Relaxed structures: F-43m CdS(100) on P63/mmc MoTe2(0001)

6 cells of CdS(100) on 10 of MoTe2(0001), with [010] along [1-100]; the film is strained by +4.8% and +0.8% in the plane and −4.6% along its normal. The learned potential PET-MAD placed the film on the substrate, for up to three pairs of terminations. DFT then relaxed up to 6 Å on each side of the interface, with the rest of the substrate held and the rest of the film rigid, and the same atoms of each slab alone.

The strained slab of F-43m CdS(100) alone (48 Cd and 48 S atoms), relaxed in r2SCAN+rVV10:
96
Lattice="0 6.1415 0 -17.7291 0 0 0 0 33.6" pbc="T T F"
Cd -14.519 2.018 6.817
Cd -8.61 2.02 6.817
Cd -2.702 2.02 6.817
S -16.151 0.352 6.975
S -10.241 0.352 6.975
S -4.332 0.352 6.974
S -12.891 3.686 6.982
S -6.98 3.687 6.981
S -1.073 3.686 6.982
Cd -17.482 2.013 8.426
Cd -11.572 2.012 8.425
Cd -5.662 2.012 8.425
Cd -14.528 5.087 8.377
Cd -8.618 5.087 8.377
Cd -2.709 5.087 8.377
S -13.061 0.476 9.827
S -7.152 0.477 9.827
S -1.242 0.476 9.827
S -15.984 3.544 9.826
S -10.074 3.544 9.826
S -4.164 3.544 9.826
Cd -14.526 2.008 11.21
Cd -8.616 2.008 11.21
Cd -2.706 2.008 11.21
Cd -17.48 5.078 11.21
Cd -11.571 5.078 11.21
Cd -5.661 5.078 11.21
S -16.003 0.472 12.609
S -10.093 0.472 12.609
S -4.184 0.472 12.609
S -13.048 3.543 12.609
S -7.138 3.543 12.609
S -1.229 3.543 12.609
Cd -17.48 2.008 14.007
Cd -11.571 2.008 14.007
Cd -5.661 2.008 14.007
Cd -14.526 5.078 14.007
Cd -8.616 5.078 14.007
Cd -2.706 5.078 14.007
S -13.048 0.472 15.405
S -7.138 0.472 15.405
S -1.229 0.472 15.405
S -16.003 3.543 15.405
S -10.093 3.543 15.405
S -4.184 3.543 15.405
Cd -14.526 2.008 16.803
Cd -8.616 2.008 16.803
Cd -2.706 2.008 16.803
Cd -17.48 5.078 16.803
Cd -11.571 5.078 16.803
Cd -5.661 5.078 16.803
S -16.003 0.472 18.201
S -10.093 0.472 18.201
S -4.184 0.472 18.201
S -13.048 3.543 18.201
S -7.138 3.543 18.201
S -1.229 3.543 18.201
Cd -17.48 2.008 19.6
Cd -11.571 2.008 19.6
Cd -5.661 2.008 19.6
Cd -14.526 5.078 19.6
Cd -8.616 5.078 19.6
Cd -2.706 5.078 19.6
S -13.048 0.472 20.998
S -7.138 0.472 20.998
S -1.229 0.472 20.998
S -16.003 3.543 20.998
S -10.093 3.543 20.998
S -4.184 3.543 20.998
Cd -14.526 2.008 22.396
Cd -8.616 2.008 22.396
Cd -2.706 2.008 22.396
Cd -17.48 5.078 22.396
Cd -11.571 5.078 22.396
Cd -5.661 5.078 22.396
S -16.018 0.47 23.782
S -10.109 0.47 23.782
S -4.199 0.47 23.782
S -13.032 3.545 23.782
S -7.122 3.545 23.782
S -1.213 3.545 23.782
Cd -17.482 2.005 25.229
Cd -11.572 2.005 25.229
Cd -5.662 2.005 25.229
Cd -14.53 5.073 25.183
Cd -8.62 5.073 25.183
Cd -2.71 5.073 25.183
S -13.204 0.603 26.628
S -7.294 0.603 26.628
S -1.384 0.603 26.628
S -15.854 3.409 26.633
S -9.944 3.409 26.633
S -4.035 3.409 26.633
Cd -17.488 5.075 26.783
Cd -11.578 5.075 26.783
Cd -5.668 5.075 26.783

The interface (48 Cd, 40 Mo, 48 S and 80 Te atoms), relaxed in r2SCAN+rVV10:
216
Lattice="0 6.1415 0 -17.7291 0 0 0 0 64" pbc="T T F"
Te -15.961 1.024 6.694
Te -12.415 1.024 6.694
Te -8.87 1.024 6.694
Te -5.324 1.024 6.694
Te -1.778 1.024 6.694
Te -14.188 4.094 6.694
Te -10.642 4.094 6.694
Te -7.097 4.094 6.694
Te -3.551 4.094 6.694
Te -0.005 4.094 6.694
Mo -14.19 2.048 8.484
Mo -10.644 2.048 8.484
Mo -7.099 2.048 8.484
Mo -3.553 2.048 8.484
Mo -0.007 2.048 8.484
Mo -15.963 5.119 8.484
Mo -12.417 5.119 8.484
Mo -8.871 5.119 8.484
Mo -5.326 5.119 8.484
Mo -1.78 5.119 8.484
Te -15.962 1.024 10.278
Te -12.416 1.024 10.278
Te -8.87 1.024 10.278
Te -5.325 1.024 10.278
Te -1.779 1.024 10.278
Te -14.189 4.094 10.278
Te -10.643 4.094 10.278
Te -7.098 4.094 10.278
Te -3.552 4.094 10.278
Te -0.006 4.094 10.278
Te -14.183 2.047 13.756
Te -10.637 2.047 13.756
Te -7.092 2.047 13.756
Te -3.546 2.047 13.756
Te 0 2.047 13.756
Te -15.956 5.118 13.756
Te -12.41 5.118 13.756
Te -8.865 5.118 13.756
Te -5.319 5.118 13.756
Te -1.773 5.118 13.756
Mo -15.956 1.024 15.551
Mo -12.41 1.024 15.551
Mo -8.865 1.024 15.551
Mo -5.319 1.024 15.551
Mo -1.773 1.024 15.551
Mo -14.183 4.094 15.551
Mo -10.637 4.094 15.551
Mo -7.092 4.094 15.551
Mo -3.546 4.094 15.551
Mo 0 4.094 15.551
Te -14.183 2.047 17.346
Te -10.637 2.047 17.346
Te -7.092 2.047 17.346
Te -3.546 2.047 17.346
Te 0 2.047 17.346
Te -15.956 5.118 17.346
Te -12.41 5.118 17.346
Te -8.865 5.118 17.346
Te -5.319 5.118 17.346
Te -1.773 5.118 17.346
Te -15.956 1.024 20.875
Te -12.41 1.024 20.875
Te -8.865 1.024 20.875
Te -5.319 1.024 20.875
Te -1.773 1.024 20.875
Te -14.183 4.094 20.875
Te -10.637 4.094 20.875
Te -7.092 4.094 20.875
Te -3.546 4.094 20.875
Te 0 4.094 20.875
Mo -14.183 2.047 22.671
Mo -10.637 2.047 22.671
Mo -7.092 2.047 22.671
Mo -3.546 2.047 22.671
Mo 0 2.047 22.671
Mo -15.956 5.118 22.671
Mo -12.41 5.118 22.671
Mo -8.865 5.118 22.671
Mo -5.319 5.118 22.671
Mo -1.773 5.118 22.671
Te -15.956 1.024 24.466
Te -12.41 1.024 24.466
Te -8.865 1.024 24.466
Te -5.319 1.024 24.466
Te -1.773 1.024 24.466
Te -14.183 4.094 24.466
Te -10.637 4.094 24.466
Te -7.092 4.094 24.466
Te -3.546 4.094 24.466
Te 0 4.094 24.466
Te -17.724 2.016 27.922
Te -14.182 2.018 27.933
Te -10.638 2.016 27.926
Te -7.088 2.019 27.928
Te -3.546 2.01 27.935
Te -15.952 5.083 27.941
Te -12.412 5.071 27.931
Te -8.862 5.083 27.939
Te -5.316 5.075 27.938
Te -1.773 5.07 27.929
Mo -15.959 1 29.72
Mo -12.408 0.975 29.711
Mo -8.861 1.004 29.715
Mo -5.326 0.981 29.72
Mo -1.759 0.978 29.707
Mo -14.178 4.06 29.738
Mo -10.641 4.058 29.73
Mo -7.086 4.056 29.733
Mo -3.542 4.059 29.735
Mo -0.001 4.054 29.726
Te -14.168 1.997 31.508
Te -10.648 1.999 31.505
Te -7.089 2.008 31.527
Te -3.534 1.985 31.487
Te -0.006 2.007 31.521
Te -15.962 5.101 31.507
Te -12.406 5.082 31.532
Te -8.863 5.104 31.499
Te -5.317 5.084 31.527
Te -1.765 5.086 31.52
S -15.456 3.352 34.482
S -9.355 3.454 34.505
S -3.593 3.507 34.511
Cd -14.257 2.207 36.198
Cd -8.319 2.179 36.23
Cd -2.45 2.256 36.189
Cd -16.529 4.629 36.193
Cd -10.6 4.592 36.19
Cd -4.743 4.666 36.245
S -15.389 0.339 37.512
S -9.494 0.336 37.514
S -3.557 0.383 37.516
S -12.434 3.416 37.513
S -0.618 3.424 37.532
S -6.526 3.419 37.562
Cd -16.884 1.871 38.932
Cd -10.972 1.873 38.937
Cd -5.054 1.871 38.95
Cd -13.895 4.964 38.936
Cd -7.995 4.974 38.944
Cd -2.082 4.974 38.933
S -12.435 0.35 40.327
S -6.525 0.35 40.327
S -0.616 0.35 40.327
S -15.39 3.421 40.327
S -9.48 3.421 40.327
S -3.571 3.421 40.327
Cd -13.912 1.886 41.725
Cd -8.003 1.886 41.725
Cd -2.093 1.886 41.725
Cd -16.867 4.956 41.725
Cd -10.958 4.956 41.725
Cd -5.048 4.956 41.725
S -15.39 0.35 43.123
S -9.48 0.35 43.123
S -3.571 0.35 43.123
S -12.435 3.421 43.123
S -6.525 3.421 43.123
S -0.616 3.421 43.123
Cd -16.867 1.886 44.521
Cd -10.958 1.886 44.521
Cd -5.048 1.886 44.521
Cd -13.912 4.956 44.521
Cd -8.003 4.956 44.521
Cd -2.093 4.956 44.521
S -12.435 0.35 45.919
S -6.525 0.35 45.919
S -0.616 0.35 45.919
S -15.39 3.421 45.919
S -9.48 3.421 45.919
S -3.571 3.421 45.919
Cd -13.912 1.886 47.318
Cd -8.003 1.886 47.318
Cd -2.093 1.886 47.318
Cd -16.867 4.956 47.318
Cd -10.958 4.956 47.318
Cd -5.048 4.956 47.318
S -15.39 0.35 48.716
S -9.48 0.35 48.716
S -3.571 0.35 48.716
S -12.435 3.421 48.716
S -6.525 3.421 48.716
S -0.616 3.421 48.716
Cd -16.867 1.886 50.114
Cd -10.958 1.886 50.114
Cd -5.048 1.886 50.114
Cd -13.912 4.956 50.114
Cd -8.003 4.956 50.114
Cd -2.093 4.956 50.114
S -12.435 0.35 51.512
S -6.525 0.35 51.512
S -0.616 0.35 51.512
S -15.39 3.421 51.512
S -9.48 3.421 51.512
S -3.571 3.421 51.512
Cd -13.929 1.901 52.895
Cd -8.019 1.901 52.895
Cd -2.11 1.901 52.895
Cd -16.858 4.931 52.897
Cd -10.948 4.931 52.897
Cd -5.039 4.931 52.897
S -15.395 0.347 54.29
S -9.486 0.347 54.29
S -3.576 0.347 54.29
S -12.441 3.42 54.321
S -6.531 3.42 54.321
S -0.621 3.42 54.321
Cd -17.223 1.534 55.626
Cd -11.313 1.534 55.626
Cd -5.403 1.534 55.626
Cd -13.565 5.306 55.633
Cd -7.655 5.306 55.633
Cd -1.745 5.306 55.633
S -12.425 0.337 57.362
S -6.516 0.337 57.362
S -0.606 0.337 57.362

The strained slab of F-43m CdS(100) alone (48 Cd and 48 S atoms), relaxed in r2SCAN+rVV10:
96
Lattice="0 6.1415 0 -17.7291 0 0 0 0 36" pbc="T T F"
S -15.511 3.307 6.561
S -9.598 3.311 6.563
S -3.697 3.304 6.565
Cd -14.233 2.264 8.282
Cd -8.322 2.265 8.281
Cd -2.414 2.267 8.284
Cd -16.483 4.631 8.288
Cd -10.576 4.629 8.29
Cd -4.667 4.632 8.288
S -15.367 0.354 9.592
S -9.458 0.355 9.592
S -3.548 0.353 9.594
S -12.427 3.431 9.628
S -6.518 3.433 9.628
S -0.606 3.431 9.624
Cd -16.883 1.855 11.007
Cd -10.972 1.855 11.009
Cd -5.064 1.855 11.008
Cd -13.904 4.968 11.025
Cd -7.995 4.969 11.026
Cd -2.083 4.966 11.025
S -12.434 0.34 12.404
S -6.524 0.34 12.404
S -0.614 0.34 12.404
S -15.389 3.411 12.404
S -9.479 3.411 12.404
S -3.569 3.411 12.404
Cd -13.911 1.876 13.802
Cd -8.001 1.876 13.802
Cd -2.092 1.876 13.802
Cd -16.866 4.947 13.802
Cd -10.956 4.947 13.802
Cd -5.046 4.947 13.802
S -15.389 0.34 15.2
S -9.479 0.34 15.2
S -3.569 0.34 15.2
S -12.434 3.411 15.2
S -6.524 3.411 15.2
S -0.614 3.411 15.2
Cd -16.866 1.876 16.599
Cd -10.956 1.876 16.599
Cd -5.046 1.876 16.599
Cd -13.911 4.947 16.599
Cd -8.001 4.947 16.599
Cd -2.092 4.947 16.599
S -12.434 0.34 17.997
S -6.524 0.34 17.997
S -0.614 0.34 17.997
S -15.389 3.411 17.997
S -9.479 3.411 17.997
S -3.569 3.411 17.997
Cd -13.911 1.876 19.395
Cd -8.001 1.876 19.395
Cd -2.092 1.876 19.395
Cd -16.866 4.947 19.395
Cd -10.956 4.947 19.395
Cd -5.046 4.947 19.395
S -15.389 0.34 20.793
S -9.479 0.34 20.793
S -3.569 0.34 20.793
S -12.434 3.411 20.793
S -6.524 3.411 20.793
S -0.614 3.411 20.793
Cd -16.866 1.876 22.191
Cd -10.956 1.876 22.191
Cd -5.046 1.876 22.191
Cd -13.911 4.947 22.191
Cd -8.001 4.947 22.191
Cd -2.092 4.947 22.191
S -12.434 0.34 23.59
S -6.524 0.34 23.59
S -0.614 0.34 23.59
S -15.389 3.411 23.59
S -9.479 3.411 23.59
S -3.569 3.411 23.59
Cd -13.928 1.891 24.973
Cd -8.018 1.891 24.973
Cd -2.108 1.891 24.973
Cd -16.857 4.921 24.975
Cd -10.947 4.921 24.975
Cd -5.037 4.921 24.975
S -15.394 0.337 26.367
S -9.484 0.337 26.367
S -3.575 0.337 26.367
S -12.439 3.41 26.399
S -6.529 3.41 26.399
S -0.62 3.41 26.399
Cd -17.221 1.524 27.703
Cd -11.312 1.524 27.703
Cd -5.402 1.524 27.703
Cd -13.563 5.296 27.711
Cd -7.654 5.296 27.711
Cd -1.744 5.296 27.711
S -12.424 0.327 29.439
S -6.514 0.327 29.439
S -0.604 0.327 29.439
